Relaxed structures from a DFT study of N on O's site in amorphous In-Zn oxide (In:Zn = 1:1)

They can include metastable forms and reference structures, such as a clean host or a free molecule. Learned potentials proposed many of the starting structures, and made any amorphous part.

A periodic cell (In36O90Zn36), relaxed in r2SCAN:
162
Lattice="12.6765 0 0 0 12.6765 0 0 0 12.6765" pbc="T T T"
O 12.62 1.533 0.027
In 7.771 3.227 0.112
O 11.704 5.011 0.245
Zn 12.511 10.837 0.21
O 11.601 9.03 0.277
Zn 1.801 1.657 0.53
O 1.057 7.279 0.744
In 1.086 5.092 0.811
Zn 7.048 10.309 0.827
O 5.687 6.686 0.983
In 4.405 5.031 1.085
O 3.5 9.76 1.429
Zn 7.65 6.413 1.468
Zn 11.977 7.49 1.466
O 9.694 0.349 1.568
Zn 11.683 0.92 1.623
O 8.351 4.632 1.636
O 2.138 0.154 1.699
Zn 2.439 8.163 1.712
O 8.915 9.696 1.738
O 4.775 1.208 1.821
In 3.94 11.863 1.819
O 7.49 2.161 1.947
O 10.995 2.92 1.851
O 1.77 3.195 1.856
Zn 10.323 4.838 1.876
O 12.15 11.63 1.931
O 6.082 11.301 2.129
Zn 6.63 0.529 2.3
O 10.441 6.872 2.328
O 3.41 6.525 2.522
Zn 9.399 2.032 2.609
In 10.186 11.233 2.583
Zn 3.464 2.5 2.675
O 0.424 5.527 2.742
Zn 5.277 7.484 2.677
O 4.875 3.963 2.823
Zn 0.979 12.37 3.066
Zn 7.08 3.617 3.222
In 0.075 3.423 3.293
O 7.402 7.132 3.281
In 9.19 8.373 3.407
O 1.589 8.579 3.496
O 12.475 1.333 3.585
O 4.955 8.831 3.923
Zn 3.137 9.677 3.905
O 10.953 4.378 4.03
Zn 11.402 6.25 3.999
O 10.83 9.723 4.011
In 1.884 6.377 4.084
In 6.213 10.58 4.136
O 3.874 11.56 4.104
O 6.68 0.07 4.275
O 8.622 2.633 4.313
Zn 0.102 9.563 4.363
O 9.892 12.391 4.392
O 3.328 1.929 4.504
Zn 4.688 4.953 4.46
O 8.105 9.788 4.67
O 0.757 11.433 4.713
O 6.553 4.614 4.849
In 4.912 0.814 5.018
O 1.261 4.202 4.966
O 9.795 7.073 5.043
In 7.885 6.201 5.186
O 0.114 6.786 5.216
In 11.846 0.419 5.367
O 3.73 6.273 5.435
In 8.229 0.946 5.474
In 10.046 3.58 5.671
In 9.693 10.758 5.749
In 4.721 8.243 5.997
O 2.924 9.421 5.965
In 2.467 11.577 6.04
In 2.137 2.739 6.084
O 5.847 10.118 6.161
O 1.114 0.928 6.278
Zn 11.102 7.861 6.283
O 12.57 9.138 6.287
O 10.252 1.631 6.354
O 6.345 1.961 6.424
Zn 0.304 5.261 6.426
O 6.725 7.451 6.378
O 8.643 4.783 6.66
Zn 7.666 9.145 6.728
Zn 6.829 3.879 6.781
Zn 1.57 8.265 6.807
O 3.887 3.516 6.882
O 8.159 12.094 6.933
O 4.347 12.621 6.863
O 11.071 11.889 6.969
O 11.457 4.308 7.115
O 9.601 9.169 7.141
O 1.698 6.219 7.453
Zn 12.264 10.512 7.524
In 3.712 5.485 7.646
In 6.14 11.451 7.67
O 1.356 11.402 7.833
In 4.801 1.924 7.944
Zn 9.96 5.518 8.034
O 4.458 7.528 8.014
O 5.915 5.024 8.116
O 11.414 6.995 8.064
In 9.8 0.573 8.202
O 1.292 3.004 8.174
In 1.052 0.773 8.387
In 6.535 7.137 8.498
O 6.782 9.502 8.652
O 8.454 2.111 8.757
O 8.619 6.833 8.839
O 1.693 8.621 8.793
In 12.059 3.394 8.936
Zn 0.541 7.004 8.856
O 3.083 1.346 9.015
In 10.189 8.352 9.103
O 11.716 1.276 9.173
Zn 3.587 8.619 9.328
O 11.792 9.961 9.364
O 6.05 12.233 9.567
O 5.538 2.415 9.818
O 10.518 4.584 9.765
O 3.558 4.898 9.766
In 1.244 10.42 9.796
Zn 7.155 1.186 9.895
O 9.045 12.329 9.946
O 3.457 10.538 9.994
Zn 9.215 3.17 10.118
In 2.366 3.209 10.2
In 5.737 4.452 10.271
Zn 10.459 11.02 10.266
O 1.251 12.511 10.343
O 6.319 6.516 10.507
O 9.147 9.513 10.478
In 7.255 10.586 10.451
In 3.432 12.627 10.495
O 0.735 6.645 10.728
O 0.396 3.643 10.787
In 8.521 6.298 10.9
Zn 12.278 0.63 11.043
O 7.862 4.333 10.974
Zn 2.711 6.302 11.001
O 10.44 7.199 11.027
Zn 11.689 5.662 11.06
O 3.764 7.916 11.206
O 3.093 1.89 11.733
Zn 0.474 8.243 11.8
O 11.158 11.911 11.822
O 7.14 1.313 11.917
O 9.707 2.381 11.894
Zn 5.758 7.661 11.944
O 1.33 9.99 11.877
O 5.957 9.59 11.982
In 3.772 9.921 12.028
In 9.19 0.288 12.144
O 8.186 11.161 12.262
O 4.325 12.098 12.302
In 5.096 1.633 12.421
O 2.825 4.984 12.429
Zn 11.476 3.096 12.473
O 5.583 3.752 12.457
In 9.599 8.901 12.457
O 8.098 7.465 12.6
